Relaxed structures from a DFT study of SiH3(NEt2) adsorbed on bare α-Al2O3(0001)

They can include metastable forms and reference structures, such as a clean host or a free molecule. Learned potentials proposed many of the starting structures, and made any amorphous part.

A slab (Al56C4H13NO84Si), relaxed in r2SCAN+rVV10 with the first 35 atoms held:
159
Lattice="12.5758 0 0 -6.2879 10.891 0 0 0 28" pbc="T T F"
Al 0.001 0 5
Al 8.085 1.556 5
Al 3.594 3.112 5
Al -0.897 4.668 5
Al 7.187 6.224 5
Al 2.696 7.78 5
Al -1.796 9.335 5
O 11.002 0.59 5.137
O 1.299 1.069 5.137
O 3.871 1.453 5.137
O 6.511 2.146 5.137
O 9.383 2.625 5.137
O -0.621 3.009 5.137
O 2.019 3.702 5.137
O 4.892 4.181 5.137
O 7.464 4.565 5.137
O -2.472 5.258 5.137
O 0.401 5.737 5.137
O 2.972 6.121 5.137
O 5.612 6.814 5.137
O -4.091 7.293 5.137
O -1.519 7.677 5.137
O 1.121 8.369 5.137
O 3.994 8.848 5.137
O 6.565 9.233 5.137
O -3.37 9.925 5.137
O -0.498 10.404 5.137
O 2.074 10.789 5.137
Al 5.391 1.038 6.002
Al 0.899 2.594 6.002
Al 8.984 4.149 6.002
Al 4.492 5.705 6.002
Al 0.001 7.261 6.002
Al -4.49 8.817 6.002
Al 3.594 10.373 6.002
Al 2.697 0.517 6.282
Al 10.778 2.075 6.282
Al 6.29 3.632 6.285
Al 1.799 5.188 6.28
Al -2.697 6.741 6.285
Al 5.39 8.298 6.286
Al 0.899 9.853 6.284
O 4.275 0.06 7.286
O 6.792 0.553 7.284
O 9.591 0.928 7.281
O -0.211 1.617 7.276
O 2.305 2.117 7.281
O 5.102 2.486 7.281
O 7.873 3.172 7.286
O 10.385 3.668 7.282
O 0.617 4.051 7.27
O 3.378 4.729 7.28
O 5.888 5.229 7.277
O 8.694 5.604 7.278
O -1.109 6.294 7.272
O 1.403 6.788 7.28
O 4.202 7.154 7.274
O 6.971 7.84 7.287
O -3.092 8.339 7.287
O -0.291 8.716 7.285
O 2.474 9.404 7.288
O 4.995 9.898 7.286
O -4.778 10.27 7.282
Al 0.002 0.002 8.168
Al 8.084 1.551 8.166
Al 3.602 3.116 8.178
Al -0.896 4.682 8.157
Al 7.182 6.215 8.184
Al 2.699 7.781 8.17
Al -1.8 9.332 8.184
Al 5.384 1.032 8.582
Al 0.921 2.597 8.562
Al 8.981 4.154 8.612
Al 4.49 5.706 8.58
Al -0.002 7.27 8.582
Al -4.498 8.808 8.584
Al 3.588 10.366 8.614
O -0.579 3.233 9.43
O -2.28 5.161 9.441
O 8.392 0.125 9.53
O 11.156 0.505 9.479
O 1.099 0.984 9.481
O 3.876 1.655 9.483
O 6.678 2.024 9.463
O 9.211 2.481 9.473
O 2.193 3.589 9.475
O 4.704 4.087 9.477
O 7.457 4.782 9.451
O 0.218 5.656 9.477
O 2.982 6.323 9.481
O 5.772 6.697 9.487
O 8.295 7.197 9.495
O -1.509 7.882 9.492
O 1.286 8.262 9.479
O 3.804 8.731 9.452
O 6.565 9.446 9.474
O -3.211 9.808 9.488
O -0.686 10.313 9.492
Al 10.831 2.143 10.341
Al 2.676 0.515 10.479
Al 6.297 3.636 10.467
Al 1.791 5.189 10.474
Al -2.712 6.711 10.497
Al 5.373 8.299 10.469
Al 0.908 9.858 10.493
Al 8.059 1.567 10.744
Al -0.919 4.683 10.738
Al 2.691 7.794 10.741
Al 3.585 3.112 10.76
Al 7.203 6.195 10.779
Al -1.805 9.325 10.767
Al 6.244 10.887 10.75
O 7.691 3.097 11.545
O 10.526 3.538 11.497
O 6.952 0.456 11.636
O -0.456 1.533 11.602
O 2.45 2.003 11.62
O 5.105 2.696 11.618
O 0.601 4.248 11.605
O 3.183 4.637 11.621
O 6.056 5.109 11.627
O 8.716 5.738 11.629
O -1.304 6.185 11.634
O 1.574 6.677 11.619
O 4.199 7.375 11.639
O 6.775 7.74 11.623
O -2.93 8.216 11.63
O -0.281 8.924 11.64
O 2.297 9.312 11.601
O 5.12 9.792 11.584
O -4.805 10.479 11.624
O -2.218 10.852 11.629
Al 5.368 1.036 11.736
Al 0.87 2.588 11.727
Al 4.483 5.71 11.719
Al -0.005 7.26 11.729
Al -4.506 8.817 11.727
O 9.488 1.149 11.99
Al 8.993 4.093 12.086
Al 3.594 10.242 12.193
H 9.162 3.333 13.569
Si 9.501 1.591 13.654
H 2.75 7.959 13.906
H 1.527 10.143 14.098
N 3.561 10.601 14.058
H 11.902 0.038 14.194
H 10.784 2.056 14.215
H 8.198 1.586 14.352
H 5.136 9.303 14.613
C 2.402 9.937 14.719
C 4.86 10.355 14.738
C 2.564 8.435 14.872
H 1.646 8.013 15.285
H 3.379 8.172 15.55
H 2.22 10.407 15.691
C 4.872 10.735 16.209
H 10.862 0.884 16.353
H 5.879 10.615 16.611
H 4.204 10.106 16.799

A slab (Al56C4H13NO84Si), relaxed in r2SCAN+rVV10 with the first 35 atoms held:
159
Lattice="12.5758 0 0 -6.2879 10.891 0 0 0 28" pbc="T T F"
Al 0.001 0 5
Al 8.085 1.556 5
Al 3.594 3.112 5
Al -0.897 4.668 5
Al 7.187 6.224 5
Al 2.696 7.78 5
Al -1.796 9.335 5
O 11.002 0.59 5.137
O 1.299 1.069 5.137
O 3.871 1.453 5.137
O 6.511 2.146 5.137
O 9.383 2.625 5.137
O -0.621 3.009 5.137
O 2.019 3.702 5.137
O 4.892 4.181 5.137
O 7.464 4.565 5.137
O -2.472 5.258 5.137
O 0.401 5.737 5.137
O 2.972 6.121 5.137
O 5.612 6.814 5.137
O -4.091 7.293 5.137
O -1.519 7.677 5.137
O 1.121 8.369 5.137
O 3.994 8.848 5.137
O 6.565 9.233 5.137
O -3.37 9.925 5.137
O -0.498 10.404 5.137
O 2.074 10.789 5.137
Al 5.391 1.038 6.002
Al 0.899 2.594 6.002
Al 8.984 4.149 6.002
Al 4.492 5.705 6.002
Al 0.001 7.261 6.002
Al -4.49 8.817 6.002
Al 3.594 10.373 6.002
Al 2.697 0.521 6.282
Al 10.78 2.076 6.286
Al 6.289 3.629 6.286
Al 1.796 5.187 6.285
Al -2.693 6.74 6.28
Al 5.389 8.298 6.282
Al 0.9 9.857 6.285
O 4.273 0.065 7.284
O 6.794 0.561 7.278
O 9.593 0.936 7.287
O -0.212 1.618 7.285
O 2.298 2.122 7.281
O 5.099 2.489 7.287
O 7.872 3.179 7.277
O 10.383 3.676 7.274
O 0.62 4.048 7.289
O 3.372 4.734 7.285
O 5.891 5.231 7.281
O 8.696 5.603 7.281
O -1.11 6.283 7.282
O 1.407 6.786 7.286
O 4.203 7.161 7.286
O 6.97 7.837 7.282
O -3.086 8.332 7.271
O -0.281 8.705 7.273
O 2.482 9.4 7.287
O 4.996 9.895 7.281
O -4.78 10.265 7.275
Al 8.08 1.565 8.182
Al 3.589 3.117 8.169
Al -0.898 4.665 8.172
Al 7.186 6.215 8.178
Al 2.695 7.785 8.184
Al -1.783 9.326 8.158
Al -6.286 10.89 8.165
Al 5.395 1.038 8.611
Al 0.896 2.602 8.616
Al 8.986 4.151 8.58
Al 4.49 5.713 8.582
Al 0.011 7.258 8.584
Al -4.498 8.795 8.561
Al 3.59 10.383 8.584
O -0.629 3.234 9.449
O -3.197 9.776 9.43
O -0.678 10.288 9.444
O 8.373 0.111 9.495
O 11.188 0.484 9.471
O 1.15 0.974 9.473
O 3.83 1.674 9.478
O 6.701 2.044 9.451
O 9.203 2.545 9.485
O 2.201 3.562 9.532
O 4.701 4.098 9.464
O 7.476 4.776 9.476
O -2.302 5.148 9.484
O 0.226 5.646 9.482
O 2.989 6.33 9.493
O 5.783 6.709 9.484
O 8.301 7.199 9.476
O -1.496 7.875 9.479
O 1.295 8.259 9.492
O 3.813 8.771 9.489
O 6.592 9.448 9.481
Al 2.727 0.439 10.337
Al 10.793 2.091 10.462
Al 6.288 3.622 10.465
Al 1.794 5.175 10.498
Al -2.686 6.746 10.475
Al 5.398 8.319 10.48
Al 0.883 9.886 10.497
Al 0.022 0.046 10.746
Al -0.881 4.662 10.747
Al -1.771 9.347 10.739
Al 8.055 1.558 10.776
Al 3.608 3.127 10.751
Al 7.192 6.232 10.76
Al 2.691 7.793 10.767
O 4.088 0.009 11.5
O 5.123 2.686 11.544
O 6.903 0.477 11.629
O 9.608 1.154 11.618
O -0.357 1.572 11.57
O 7.686 3.093 11.626
O -1.999 3.565 11.641
O 0.629 4.238 11.607
O 3.209 4.645 11.636
O 6.072 5.123 11.617
O 8.714 5.818 11.621
O -1.289 6.19 11.622
O 1.581 6.674 11.638
O 4.22 7.39 11.63
O 6.798 7.768 11.621
O -2.906 8.247 11.606
O -0.277 8.931 11.635
O 2.294 9.323 11.631
O 5.194 9.819 11.627
O -4.73 10.518 11.598
Al 8.993 4.156 11.722
Al 4.503 5.727 11.727
Al 0.003 7.268 11.734
Al -4.479 8.842 11.721
Al 3.603 10.385 11.731
O 2.525 2.099 12.013
Al 5.339 1.061 12.076
Al 0.768 2.667 12.247
H 4.589 1.32 13.557
H 10.936 1.681 13.729
Si 2.916 1.8 13.657
H 0.473 0.316 13.827
H 2.121 4.851 14.011
H 0.385 5.089 14.039
N 1.044 2.317 14.101
H 2.746 0.453 14.237
H 3.478 2.945 14.403
C 0.283 1.112 14.551
C 1.235 4.769 14.643
C 11.357 1.318 14.669
H 10.888 0.358 14.906
C 1.025 3.359 15.16
H 0.704 0.779 15.508
H 11.083 2.008 15.468
H 1.345 5.454 15.486
H 0.065 3.308 15.677
H 1.793 3.11 15.905

A slab (Al56C4H13NO84Si), relaxed in r2SCAN+rVV10 with the first 35 atoms held:
159
Lattice="12.5758 0 0 -6.2879 10.891 0 0 0 28" pbc="T T F"
Al 0.001 0 5
Al 8.085 1.556 5
Al 3.594 3.112 5
Al -0.897 4.668 5
Al 7.187 6.224 5
Al 2.696 7.78 5
Al -1.796 9.335 5
O 11.002 0.59 5.137
O 1.299 1.069 5.137
O 3.871 1.453 5.137
O 6.511 2.146 5.137
O 9.383 2.625 5.137
O -0.621 3.009 5.137
O 2.019 3.702 5.137
O 4.892 4.181 5.137
O 7.464 4.565 5.137
O -2.472 5.258 5.137
O 0.401 5.737 5.137
O 2.972 6.121 5.137
O 5.612 6.814 5.137
O -4.091 7.293 5.137
O -1.519 7.677 5.137
O 1.121 8.369 5.137
O 3.994 8.848 5.137
O 6.565 9.233 5.137
O -3.37 9.925 5.137
O -0.498 10.404 5.137
O 2.074 10.789 5.137
Al 5.391 1.038 6.002
Al 0.899 2.594 6.002
Al 8.984 4.149 6.002
Al 4.492 5.705 6.002
Al 0.001 7.261 6.002
Al -4.49 8.817 6.002
Al 3.594 10.373 6.002
Al 2.695 0.521 6.284
Al 10.783 2.075 6.284
Al 6.289 3.631 6.283
Al 1.796 5.185 6.284
Al -2.694 6.742 6.284
Al 5.391 8.299 6.284
Al 0.899 9.854 6.284
O 4.278 0.06 7.283
O 6.792 0.561 7.284
O 9.593 0.934 7.284
O -0.217 1.617 7.279
O 2.302 2.115 7.277
O 5.102 2.491 7.281
O 7.868 3.173 7.284
O 10.379 3.674 7.276
O 0.611 4.048 7.277
O 3.384 4.735 7.275
O 5.896 5.23 7.282
O 8.694 5.603 7.282
O -1.113 6.285 7.282
O 1.403 6.786 7.284
O 4.204 7.16 7.285
O 6.972 7.84 7.282
O -3.087 8.339 7.284
O -0.287 8.713 7.284
O 2.48 9.397 7.284
O 4.997 9.896 7.284
O -4.777 10.263 7.277
Al 0.008 0.004 8.176
Al 8.085 1.557 8.179
Al 3.588 3.117 8.17
Al -0.898 4.661 8.172
Al 7.187 6.224 8.178
Al 2.696 7.78 8.18
Al -1.796 9.335 8.18
Al 5.387 1.04 8.578
Al 0.9 2.594 8.611
Al 8.984 4.149 8.579
Al 4.491 5.706 8.579
Al 0 7.256 8.579
Al -4.491 8.818 8.579
Al 3.598 10.375 8.579
O 2.212 3.603 9.448
O 8.379 0.102 9.484
O 11.174 0.477 9.483
O 1.111 0.955 9.455
O 3.884 1.658 9.475
O 6.68 2.029 9.482
O 9.199 2.537 9.486
O -0.627 3.225 9.454
O 4.709 4.096 9.482
O 7.478 4.77 9.482
O -2.306 5.142 9.482
O 0.217 5.645 9.479
O 2.988 6.324 9.488
O 5.783 6.698 9.482
O 8.3 7.203 9.483
O -1.503 7.882 9.483
O 1.29 8.251 9.485
O 3.808 8.761 9.484
O 6.585 9.434 9.487
O -3.203 9.81 9.489
O -0.686 10.317 9.486
Al 2.677 0.541 10.477
Al 10.806 2.081 10.48
Al 6.281 3.63 10.477
Al 1.789 5.16 10.482
Al -2.69 6.736 10.478
Al 5.394 8.304 10.479
Al 0.898 9.853 10.48
Al 3.566 3.108 10.744
Al -0.878 4.646 10.749
Al 0.01 0.028 10.76
Al 8.092 1.558 10.761
Al 7.186 6.223 10.761
Al 2.693 7.771 10.763
Al -1.803 9.342 10.764
O 6.968 0.449 11.623
O 9.614 1.143 11.624
O -0.374 1.551 11.617
O 2.436 2.016 11.584
O 5.098 2.699 11.615
O 7.681 3.078 11.624
O -2.012 3.561 11.631
O 0.632 4.219 11.601
O 3.191 4.627 11.64
O 6.069 5.113 11.624
O 8.707 5.811 11.624
O -1.292 6.177 11.62
O 1.575 6.66 11.63
O 4.216 7.367 11.624
O 6.784 7.745 11.624
O -2.913 8.224 11.625
O -0.28 8.922 11.624
O 2.293 9.299 11.623
O 5.178 9.792 11.619
O -4.769 10.482 11.642
O -2.206 10.867 11.632
Al 5.39 1.04 11.71
Al 8.982 4.149 11.706
Al 4.491 5.704 11.708
Al -0.001 7.259 11.71
Al -4.492 8.817 11.702
Al 3.595 10.369 11.702
Al 0.907 2.601 12.118
H 3.588 2.752 13.65
H -0.706 4.718 13.67
H 2.037 0.742 13.854
H 10.706 2.174 13.977
H 12.106 0.158 14.144
N 0.85 2.465 14.098
H 1.736 4.364 14.298
Si -0.66 1.565 14.546
C 1.999 1.581 14.552
C 3.35 2.269 14.597
C -0.356 4.614 14.696
H 4.107 1.504 14.786
C 0.926 3.809 14.775
H -0.161 5.614 15.091
H -1.155 4.181 15.301
H 3.422 3.001 15.401
H 1.753 1.194 15.55
H 1.197 3.639 15.823
H -0.688 1.648 16.033

A slab (Al56C4H13NO84Si), relaxed in r2SCAN+rVV10 with the first 35 atoms held:
159
Lattice="12.5758 0 0 -6.2879 10.891 0 0 0 28" pbc="T T F"
Al 0.001 0 5
Al 8.085 1.556 5
Al 3.594 3.112 5
Al -0.897 4.668 5
Al 7.187 6.224 5
Al 2.696 7.78 5
Al -1.796 9.335 5
O 11.002 0.59 5.137
O 1.299 1.069 5.137
O 3.871 1.453 5.137
O 6.511 2.146 5.137
O 9.383 2.625 5.137
O -0.621 3.009 5.137
O 2.019 3.702 5.137
O 4.892 4.181 5.137
O 7.464 4.565 5.137
O -2.472 5.258 5.137
O 0.401 5.737 5.137
O 2.972 6.121 5.137
O 5.612 6.814 5.137
O -4.091 7.293 5.137
O -1.519 7.677 5.137
O 1.121 8.369 5.137
O 3.994 8.848 5.137
O 6.565 9.233 5.137
O -3.37 9.925 5.137
O -0.498 10.404 5.137
O 2.074 10.789 5.137
Al 5.391 1.038 6.002
Al 0.899 2.594 6.002
Al 8.984 4.149 6.002
Al 4.492 5.705 6.002
Al 0.001 7.261 6.002
Al -4.49 8.817 6.002
Al 3.594 10.373 6.002
Al 2.696 0.522 6.282
Al 10.781 2.076 6.286
Al 6.289 3.629 6.285
Al 1.796 5.187 6.285
Al -2.693 6.74 6.28
Al 5.389 8.299 6.282
Al 0.901 9.856 6.283
O 4.273 0.065 7.285
O 6.793 0.562 7.278
O 9.595 0.937 7.283
O -0.211 1.618 7.283
O 2.299 2.122 7.281
O 5.096 2.488 7.29
O 7.87 3.178 7.278
O 10.381 3.677 7.273
O 0.62 4.049 7.287
O 3.373 4.734 7.285
O 5.89 5.229 7.282
O 8.693 5.603 7.281
O -1.111 6.285 7.28
O 1.407 6.788 7.284
O 4.204 7.159 7.285
O 6.97 7.836 7.283
O -3.087 8.332 7.272
O -0.281 8.707 7.274
O 2.483 9.4 7.283
O 4.998 9.895 7.281
O -4.778 10.264 7.276
Al 0.005 0 8.172
Al 8.081 1.563 8.177
Al 3.584 3.117 8.171
Al -0.899 4.665 8.172
Al 7.184 6.214 8.18
Al 2.698 7.786 8.182
Al -1.784 9.326 8.157
Al 5.392 1.04 8.607
Al 0.892 2.604 8.621
Al 8.986 4.152 8.581
Al 4.487 5.71 8.582
Al 0.01 7.257 8.582
Al -4.499 8.794 8.56
Al 3.599 10.385 8.582
O -0.633 3.238 9.442
O -3.193 9.777 9.433
O -0.68 10.293 9.45
O 8.378 0.112 9.479
O 11.191 0.485 9.471
O 1.15 0.973 9.468
O 3.828 1.672 9.488
O 6.695 2.043 9.457
O 9.201 2.545 9.486
O 2.202 3.563 9.525
O 4.701 4.093 9.47
O 7.474 4.772 9.481
O -2.306 5.151 9.48
O 0.224 5.65 9.478
O 2.989 6.33 9.493
O 5.781 6.703 9.488
O 8.3 7.2 9.48
O -1.497 7.88 9.479
O 1.295 8.263 9.487
O 3.814 8.77 9.483
O 6.598 9.445 9.483
Al 2.719 0.437 10.335
Al 10.807 2.093 10.472
Al 6.28 3.618 10.468
Al 1.787 5.171 10.506
Al -2.688 6.744 10.476
Al 5.399 8.323 10.477
Al 0.895 9.88 10.476
Al -0.879 4.663 10.748
Al -1.774 9.346 10.737
Al 0.027 0.06 10.762
Al 8.077 1.561 10.76
Al 3.588 3.129 10.754
Al 7.188 6.226 10.764
Al 2.694 7.793 10.764
O 4.086 0.015 11.518
O 6.94 0.464 11.607
O 9.613 1.154 11.617
O -0.35 1.583 11.57
O 5.103 2.677 11.565
O 7.68 3.085 11.632
O -2.004 3.569 11.632
O 0.628 4.239 11.594
O 3.209 4.648 11.633
O 6.065 5.115 11.626
O 8.709 5.815 11.624
O -1.296 6.195 11.616
O 1.582 6.681 11.634
O 4.221 7.396 11.628
O 6.793 7.76 11.622
O -2.91 8.253 11.612
O -0.276 8.933 11.635
O 2.301 9.326 11.627
O 5.2 9.817 11.62
O -4.72 10.518 11.593
Al 8.99 4.152 11.72
Al 4.497 5.734 11.71
Al 0.002 7.265 11.732
Al -4.491 8.84 11.706
Al 3.613 10.387 11.737
Al 5.385 1.04 12.03
O 2.512 2.116 12.045
Al 0.708 2.697 12.35
Si 3.054 1.834 13.617
H 0.436 10.123 13.805
N 4.791 1.224 13.864
H 0.749 2.639 13.941
H -2.079 10.109 13.938
H 5.525 3.178 14.004
H 2.278 0.754 14.242
H 3.109 3.122 14.325
H 6.702 1.952 14.395
C 5.659 2.244 14.55
C -1.489 10.784 14.562
C -0.096 10.211 14.755
H -0.188 9.21 15.182
H 0.506 10.806 15.443
H -2.005 10.874 15.523
C 5.378 2.426 16.03
H 4.336 2.691 16.215
H 5.999 3.237 16.413
H 5.611 1.532 16.609

The free adsorbate (C4H13NSi), relaxed in r2SCAN+rVV10:
19
C4H13NSi
Si 1.977 -0.896 -0.499
H 2.482 -0.931 -1.906
H 1.98 -2.291 0.007
H 2.918 -0.053 0.281
C -1.901 -0.941 0.333
C -0.768 -1.033 -0.68
N 0.402 -0.244 -0.32
C 0.219 1.207 -0.304
C 0.139 1.791 1.102
H -2.735 -1.577 0.029
H -2.278 0.08 0.415
H -1.561 -1.259 1.32
H -0.457 -2.078 -0.773
H -1.144 -0.733 -1.671
H -0.689 1.452 -0.867
H 1.041 1.694 -0.843
H 0.012 2.875 1.065
H -0.694 1.362 1.658
H 1.056 1.574 1.653
